Relaxed structures: AlP0.0625Sb0.9375/GaSb on GaSb(001)

Each layer is strained to the substrate's lattice, and an alloy is one quasirandom cell.

A superlattice of the two layers (Al24Ga24P2Sb46), relaxed in r2SCAN:
96
Lattice="8.6394 0 0 0 8.6394 0 0 0 36.7153" pbc="T T T"
Al 0.012 4.32 0.737
Al 4.308 4.32 0.737
Al 0.164 0 0.877
Al 4.155 0 0.877
P 2.16 0 2.287
Sb 6.48 0 2.256
Sb 2.16 4.32 2.288
Sb 6.48 4.32 2.269
Al 2.16 2.007 3.685
Al 2.16 6.633 3.685
Al 6.48 2.15 3.805
Al 6.48 6.489 3.805
Sb 0.03 2.136 5.3
Sb 4.29 2.136 5.3
Sb 0.03 6.503 5.3
Sb 4.29 6.503 5.3
Al 0.021 4.32 6.84
Al 4.298 4.32 6.84
Al 0 0 6.873
Al 4.32 0 6.873
Sb 2.16 0 8.414
Sb 6.48 0 8.417
Sb 2.16 4.32 8.412
Sb 6.48 4.32 8.415
Al 6.48 2.138 9.989
Al 2.16 2.16 9.955
Al 2.16 6.479 9.955
Al 6.48 6.501 9.989
Sb 0.024 2.13 11.529
Sb 4.296 2.13 11.529
Sb 0.024 6.51 11.529
Sb 4.296 6.51 11.529
Al 0.009 4.32 13.024
Al 4.31 4.32 13.024
Al 0.154 0 13.144
Al 4.166 0 13.144
P 2.16 0 14.541
Sb 6.48 0 14.54
Sb 2.16 4.32 14.572
Sb 6.48 4.32 14.56
Al 2.16 1.996 15.952
Al 2.16 6.643 15.952
Al 6.48 2.148 16.092
Al 6.48 6.492 16.092
Sb 0.038 2.127 17.573
Sb 4.282 2.127 17.573
Sb 0.038 6.513 17.573
Sb 4.282 6.513 17.573
Ga 0.003 0 19.141
Ga 4.317 0 19.141
Ga 0.042 4.32 19.078
Ga 4.278 4.32 19.078
Sb 6.48 4.32 20.58
Sb 2.16 0 20.669
Sb 6.48 0 20.657
Sb 2.16 4.32 20.658
Ga 2.16 2.161 22.188
Ga 6.48 2.176 22.158
Ga 2.16 6.478 22.188
Ga 6.48 6.463 22.158
Sb 4.326 2.166 23.706
Sb 8.633 2.166 23.706
Sb 4.326 6.474 23.706
Sb 8.633 6.474 23.706
Ga 4.324 0 25.235
Ga 8.636 0 25.235
Ga 4.321 4.32 25.242
Ga 8.638 4.32 25.242
Sb 2.16 0 26.771
Sb 6.48 0 26.771
Sb 2.16 4.32 26.771
Sb 6.48 4.32 26.771
Ga 2.16 2.164 28.307
Ga 6.48 2.162 28.3
Ga 2.16 6.475 28.307
Ga 6.48 6.478 28.3
Sb 4.326 2.166 29.838
Sb 8.634 2.166 29.838
Sb 4.326 6.473 29.838
Sb 8.634 6.473 29.838
Ga 4.321 0 31.357
Ga 8.638 0 31.357
Ga 4.334 4.32 31.386
Ga 8.625 4.32 31.386
Sb 2.16 0 32.876
Sb 6.48 0 32.887
Sb 2.16 4.32 32.89
Sb 6.48 4.32 32.963
Ga 2.16 2.156 34.406
Ga 2.16 6.484 34.406
Ga 6.48 2.118 34.468
Ga 6.48 6.521 34.468
Sb 0.033 2.121 35.974
Sb 4.286 2.121 35.974
Sb 0.033 6.518 35.974
Sb 4.286 6.518 35.974
